Relaxed surfaces of Cd5Zr16N8Ga5 (P-6m2)

Miller indices refer to the conventional cell with roughly a = 3.3 Å, c = 61.7 Å. A slab's termination, or an adsorbate's site, needn't be the most stable one. Unless it was free, the lattice is the bulk crystal's, which may come from another functional.

A (0001) slab (5 Cd, 5 Ga, 8 N and 16 Zr atoms), relaxed in r2SCAN with the first 28 atoms held:
34
Lattice="3.273 0 0 -1.6365 2.8345 0 0 0 74.56" pbc="T T F"
Zr 1.636 0.945 12.469
Ga 0 0 14.694
Zr 1.636 0.945 16.911
N 0 1.89 18.179
Zr 0 0 19.442
Ga 1.636 0.945 21.653
Zr 0 0 23.865
N 0 1.89 25.128
Zr 1.636 0.945 26.395
Ga 0 0 28.612
Zr 1.636 0.945 30.837
N 0 1.89 32.101
Zr 0 0 33.331
Cd 1.636 0.945 35.806
Cd 0 0 38.198
Zr 0 1.89 40.675
N 1.636 0.945 41.908
Zr 0 0 43.179
Ga 0 1.89 45.404
Zr 0 0 47.632
N 1.636 0.945 48.909
Zr 0 1.89 50.13
Cd 0 0 52.629
Zr 0 1.89 55.128
N 1.636 0.945 56.349
Zr 0 0 57.626
Ga 0 1.89 59.853
Zr 0 0 62.078
Cd 1.636 0.945 7.525
Zr 0 0 9.964
N 0 1.89 11.204
N 1.636 0.945 63.346
Zr 0 1.89 64.588
Cd 0 0 67.026

A (0001) slab with CO added as an adsorbate (1 C, 20 Cd, 20 Ga, 32 N, 1 O and 64 Zr atoms), relaxed in r2SCAN with the first 68 atoms held:
138
Lattice="6.5459 0 0 -3.273 5.6689 0 0 0 74.56" pbc="T T F"
Cd 1.636 0.945 6.277
Cd 4.909 0.945 6.277
Cd 0 3.779 6.277
Cd 3.273 3.779 6.277
Zr 0 0 8.715
Zr 3.273 0 8.715
Zr -1.636 2.834 8.715
Zr 1.636 2.834 8.715
N 0 1.89 9.956
N 3.273 1.89 9.956
N -1.636 4.724 9.956
N 1.636 4.724 9.956
Zr 1.636 0.945 11.219
Zr 4.909 0.945 11.219
Zr 0 3.779 11.219
Zr 3.273 3.779 11.219
Ga 0 0 13.444
Ga 3.273 0 13.444
Ga -1.636 2.834 13.444
Ga 1.636 2.834 13.444
Zr 1.636 0.945 15.661
Zr 4.909 0.945 15.661
Zr 0 3.779 15.661
Zr 3.273 3.779 15.661
N 0 1.89 16.929
N 3.273 1.89 16.929
N -1.636 4.724 16.929
N 1.636 4.724 16.929
Zr 0 0 18.192
Zr 3.273 0 18.192
Zr -1.636 2.834 18.192
Zr 1.636 2.834 18.192
Ga 1.636 0.945 20.403
Ga 4.909 0.945 20.403
Ga 0 3.779 20.403
Ga 3.273 3.779 20.403
Zr 0 0 22.615
Zr 3.273 0 22.615
Zr -1.636 2.834 22.615
Zr 1.636 2.834 22.615
N 0 1.89 23.878
N 3.273 1.89 23.878
N -1.636 4.724 23.878
N 1.636 4.724 23.878
Zr 1.636 0.945 25.145
Zr 4.909 0.945 25.145
Zr 0 3.779 25.145
Zr 3.273 3.779 25.145
Ga 0 0 27.362
Ga 3.273 0 27.362
Ga -1.636 2.834 27.362
Ga 1.636 2.834 27.362
Zr 1.636 0.945 29.587
Zr 4.909 0.945 29.587
Zr 0 3.779 29.587
Zr 3.273 3.779 29.587
N 0 1.89 30.851
N 3.273 1.89 30.851
N -1.636 4.724 30.851
N 1.636 4.724 30.851
Zr 0 0 32.081
Zr 3.273 0 32.081
Zr -1.636 2.834 32.081
Zr 1.636 2.834 32.081
Cd 1.636 0.945 34.556
Cd 4.909 0.945 34.556
Cd 0 3.779 34.556
Cd 3.273 3.779 34.556
Cd 0.005 0.003 36.942
Cd 3.278 0.003 36.942
Cd -1.632 2.838 36.942
Cd 1.641 2.838 36.942
Zr 0.007 1.894 39.418
Zr 3.28 1.894 39.418
Zr -1.63 4.729 39.418
Zr 1.643 4.729 39.418
N 1.643 0.949 40.649
N 4.916 0.949 40.649
N 0.007 3.784 40.649
N 3.28 3.784 40.649
Zr 0.007 0.005 41.916
Zr 3.28 0.005 41.916
Zr -1.629 2.839 41.916
Zr 1.644 2.839 41.916
Ga 0.008 1.895 44.143
Ga 3.281 1.895 44.143
Ga -1.628 4.73 44.143
Ga 1.645 4.73 44.143
Zr 0.009 0.006 46.372
Zr 3.282 0.006 46.372
Zr -1.627 2.84 46.372
Zr 1.645 2.84 46.372
N 1.646 0.951 47.642
N 4.919 0.951 47.642
N 0.009 3.785 47.642
N 3.282 3.785 47.642
Zr 0.01 1.896 48.863
Zr 3.282 1.896 48.863
Zr -1.627 4.73 48.863
Zr 1.646 4.73 48.863
Cd 0.011 0.007 51.358
Cd 3.284 0.007 51.358
Cd -1.626 2.841 51.358
Cd 1.647 2.842 51.358
Zr 0.012 1.898 53.852
Zr 3.285 1.898 53.852
Zr -1.624 4.732 53.852
Zr 1.649 4.732 53.852
N 1.649 0.953 55.074
N 4.922 0.953 55.072
N 0.012 3.787 55.074
N 3.286 3.787 55.074
Zr 0.012 0.008 56.336
Zr 3.286 0.008 56.336
Zr -1.624 2.842 56.336
Zr 1.649 2.843 56.338
Ga 0.014 1.899 58.568
Ga 3.285 1.899 58.568
Ga -1.624 4.732 58.564
Ga 1.65 4.731 58.568
Zr 0.015 0.008 60.793
Zr 3.284 0.008 60.793
Zr -1.623 2.845 60.793
Zr 1.649 2.843 60.8
N 1.65 0.954 62.059
N 4.922 0.953 62.055
N 0.013 3.788 62.059
N 3.286 3.788 62.059
Zr 0.011 1.897 63.307
Zr 3.288 1.897 63.307
Zr -1.623 4.733 63.302
Zr 1.649 4.735 63.307
Cd 0.008 0.012 65.719
Cd 3.29 0.013 65.719
Cd -1.625 2.839 65.719
Cd 1.654 2.839 65.737
C 1.606 2.861 67.993
O 1.581 2.866 69.129

A (0001) slab with CO added as an adsorbate (1 C, 20 Cd, 20 Ga, 32 N, 1 O and 64 Zr atoms), relaxed in r2SCAN with the first 68 atoms held:
138
Lattice="6.5459 0 0 -3.273 5.6689 0 0 0 74.56" pbc="T T F"
Cd 0 0 6.282
Cd 3.273 0 6.282
Cd -1.636 2.834 6.282
Cd 1.636 2.834 6.282
Zr 0 1.89 8.72
Zr 3.273 1.89 8.72
Zr -1.636 4.724 8.72
Zr 1.636 4.724 8.72
N 1.636 0.945 9.96
N 4.909 0.945 9.96
N 0 3.779 9.96
N 3.273 3.779 9.96
Zr 0 0 11.232
Zr 3.273 0 11.232
Zr -1.636 2.834 11.232
Zr 1.636 2.834 11.232
Ga 0 1.89 13.457
Ga 3.273 1.89 13.457
Ga -1.636 4.724 13.457
Ga 1.636 4.724 13.457
Zr 0 0 15.684
Zr 3.273 0 15.684
Zr -1.636 2.834 15.684
Zr 1.636 2.834 15.684
N 1.636 0.945 16.961
N 4.909 0.945 16.961
N 0 3.779 16.961
N 3.273 3.779 16.961
Zr 0 1.89 18.182
Zr 3.273 1.89 18.182
Zr -1.636 4.724 18.182
Zr 1.636 4.724 18.182
Cd 0 0 20.681
Cd 3.273 0 20.681
Cd -1.636 2.834 20.681
Cd 1.636 2.834 20.681
Zr 0 1.89 23.18
Zr 3.273 1.89 23.18
Zr -1.636 4.724 23.18
Zr 1.636 4.724 23.18
N 1.636 0.945 24.401
N 4.909 0.945 24.401
N 0 3.779 24.401
N 3.273 3.779 24.401
Zr 0 0 25.678
Zr 3.273 0 25.678
Zr -1.636 2.834 25.678
Zr 1.636 2.834 25.678
Ga 0 1.89 27.905
Ga 3.273 1.89 27.905
Ga -1.636 4.724 27.905
Ga 1.636 4.724 27.905
Zr 0 0 30.13
Zr 3.273 0 30.13
Zr -1.636 2.834 30.13
Zr 1.636 2.834 30.13
N 1.636 0.945 31.402
N 4.909 0.945 31.402
N 0 3.779 31.402
N 3.273 3.779 31.402
Zr 0 1.89 32.635
Zr 3.273 1.89 32.635
Zr -1.636 4.724 32.635
Zr 1.636 4.724 32.635
Cd 0 0 35.112
Cd 3.273 0 35.112
Cd -1.636 2.834 35.112
Cd 1.636 2.834 35.112
Cd 1.636 0.945 37.496
Cd 4.909 0.945 37.496
Cd 0 3.779 37.496
Cd 3.273 3.779 37.496
Zr 0 0 39.97
Zr 3.273 0 39.97
Zr -1.637 2.835 39.97
Zr 1.636 2.835 39.97
N 0 1.89 41.198
N 3.273 1.89 41.198
N -1.637 4.724 41.198
N 1.636 4.724 41.198
Zr 1.636 0.945 42.461
Zr 4.909 0.945 42.461
Zr -0.001 3.78 42.461
Zr 3.272 3.78 42.461
Ga 3.272 0 44.688
Ga 6.545 0 44.688
Ga -1.637 2.835 44.688
Ga 1.636 2.835 44.688
Zr 1.635 0.946 46.907
Zr 4.908 0.946 46.907
Zr -0.001 3.78 46.907
Zr 3.272 3.78 46.907
N -0.001 1.89 48.172
N 3.272 1.89 48.172
N -1.638 4.725 48.172
N 1.635 4.725 48.172
Zr 3.271 0.001 49.436
Zr 6.545 0.001 49.437
Zr 1.635 2.835 49.437
Zr 4.908 2.835 49.437
Ga 1.635 0.946 51.658
Ga 4.907 0.945 51.658
Ga -0.001 3.781 51.658
Ga 3.271 3.781 51.658
Zr 3.271 0.001 53.882
Zr 6.544 0.001 53.881
Zr 1.634 2.836 53.881
Zr 4.907 2.836 53.882
N -0.003 1.891 55.145
N 3.271 1.891 55.145
N -1.639 4.725 55.145
N 1.634 4.726 55.144
Zr 1.634 0.946 56.404
Zr 4.907 0.946 56.403
Zr -0.002 3.781 56.403
Zr 3.27 3.781 56.403
Ga -0.001 0.002 58.63
Ga 3.269 0.003 58.63
Ga 1.634 2.835 58.63
Ga 4.906 2.837 58.626
Zr 1.633 0.947 60.862
Zr 4.906 0.948 60.855
Zr -0.005 3.78 60.855
Zr 3.271 3.78 60.856
N -0.003 1.892 62.12
N 3.27 1.891 62.12
N -1.64 4.726 62.12
N 1.633 4.726 62.116
Zr 3.271 0.001 63.365
Zr 6.54 0.001 63.365
Zr 1.633 2.839 63.365
Zr 4.907 2.836 63.363
Cd 1.639 0.943 65.794
Cd 4.905 0.941 65.781
Cd 0.001 3.786 65.781
Cd 3.266 3.783 65.78
C 1.611 0.959 68.051
O 1.594 0.969 69.187

A (0001) slab with CO added as an adsorbate (1 C, 20 Cd, 20 Ga, 32 N, 1 O and 64 Zr atoms), relaxed in r2SCAN with the first 68 atoms held:
138
Lattice="6.5459 0 0 -3.273 5.6689 0 0 0 74.56" pbc="T T F"
Cd 0 0 6.282
Cd 3.273 0 6.282
Cd -1.636 2.834 6.282
Cd 1.636 2.834 6.282
Zr 0 1.89 8.72
Zr 3.273 1.89 8.72
Zr -1.636 4.724 8.72
Zr 1.636 4.724 8.72
N 1.636 0.945 9.96
N 4.909 0.945 9.96
N 0 3.779 9.96
N 3.273 3.779 9.96
Zr 0 0 11.232
Zr 3.273 0 11.232
Zr -1.636 2.834 11.232
Zr 1.636 2.834 11.232
Ga 0 1.89 13.457
Ga 3.273 1.89 13.457
Ga -1.636 4.724 13.457
Ga 1.636 4.724 13.457
Zr 0 0 15.684
Zr 3.273 0 15.684
Zr -1.636 2.834 15.684
Zr 1.636 2.834 15.684
N 1.636 0.945 16.961
N 4.909 0.945 16.961
N 0 3.779 16.961
N 3.273 3.779 16.961
Zr 0 1.89 18.182
Zr 3.273 1.89 18.182
Zr -1.636 4.724 18.182
Zr 1.636 4.724 18.182
Cd 0 0 20.681
Cd 3.273 0 20.681
Cd -1.636 2.834 20.681
Cd 1.636 2.834 20.681
Zr 0 1.89 23.18
Zr 3.273 1.89 23.18
Zr -1.636 4.724 23.18
Zr 1.636 4.724 23.18
N 1.636 0.945 24.401
N 4.909 0.945 24.401
N 0 3.779 24.401
N 3.273 3.779 24.401
Zr 0 0 25.678
Zr 3.273 0 25.678
Zr -1.636 2.834 25.678
Zr 1.636 2.834 25.678
Ga 0 1.89 27.905
Ga 3.273 1.89 27.905
Ga -1.636 4.724 27.905
Ga 1.636 4.724 27.905
Zr 0 0 30.13
Zr 3.273 0 30.13
Zr -1.636 2.834 30.13
Zr 1.636 2.834 30.13
N 1.636 0.945 31.402
N 4.909 0.945 31.402
N 0 3.779 31.402
N 3.273 3.779 31.402
Zr 0 1.89 32.635
Zr 3.273 1.89 32.635
Zr -1.636 4.724 32.635
Zr 1.636 4.724 32.635
Cd 0 0 35.112
Cd 3.273 0 35.112
Cd -1.636 2.834 35.112
Cd 1.636 2.834 35.112
Cd 1.636 0.942 37.496
Cd 4.909 0.942 37.496
Cd 0 3.776 37.496
Cd 3.273 3.776 37.496
Zr 1.637 2.83 39.97
Zr 4.909 2.83 39.97
Zr 0 5.664 39.97
Zr 3.273 5.664 39.97
N 0 1.885 41.198
N 3.273 1.885 41.198
N -1.637 4.719 41.198
N 1.637 4.719 41.198
Zr 1.636 0.94 42.461
Zr 4.909 0.94 42.461
Zr 0 3.774 42.461
Zr 3.273 3.774 42.461
Ga 1.636 2.829 44.689
Ga 4.91 2.829 44.689
Ga 0 5.663 44.688
Ga 3.273 5.664 44.689
Zr 1.637 0.939 46.908
Zr 4.909 0.939 46.908
Zr 0 3.773 46.908
Zr 3.273 3.773 46.908
N 0 1.883 48.173
N 3.273 1.883 48.173
N -1.637 4.718 48.173
N 1.637 4.718 48.173
Zr 1.637 2.828 49.437
Zr 4.909 2.828 49.437
Zr 0 5.662 49.437
Zr 3.273 5.662 49.437
Ga 1.636 0.937 51.661
Ga 4.91 0.937 51.661
Ga 0 3.771 51.66
Ga 3.273 3.772 51.661
Zr 1.636 2.826 53.886
Zr 4.91 2.826 53.886
Zr 0 5.66 53.885
Zr 3.273 5.66 53.885
N 0 1.881 55.148
N 3.273 1.881 55.148
N -1.636 4.715 55.148
N 1.636 4.715 55.148
Zr 1.636 0.936 56.41
Zr 4.91 0.936 56.41
Zr 0 3.771 56.412
Zr 3.273 3.771 56.41
Ga 1.635 2.821 58.633
Ga 4.911 2.821 58.633
Ga 0 5.656 58.633
Ga 3.273 5.665 58.63
Zr 1.638 0.934 60.86
Zr 4.908 0.934 60.86
Zr 0 3.772 60.86
Zr 3.273 3.767 60.859
N 0 1.876 62.113
N 3.273 1.876 62.119
N -1.627 4.715 62.122
N 1.627 4.715 62.122
Zr 3.273 5.656 63.332
Zr -1.619 2.823 63.363
Zr 1.619 2.823 63.363
Zr 0 5.662 63.399
Cd 1.694 0.993 65.836
Cd 4.852 0.993 65.836
Cd 3.273 3.678 65.762
Cd 0 3.8 65.819
C 0 1.167 67.651
O 0 1.187 68.8
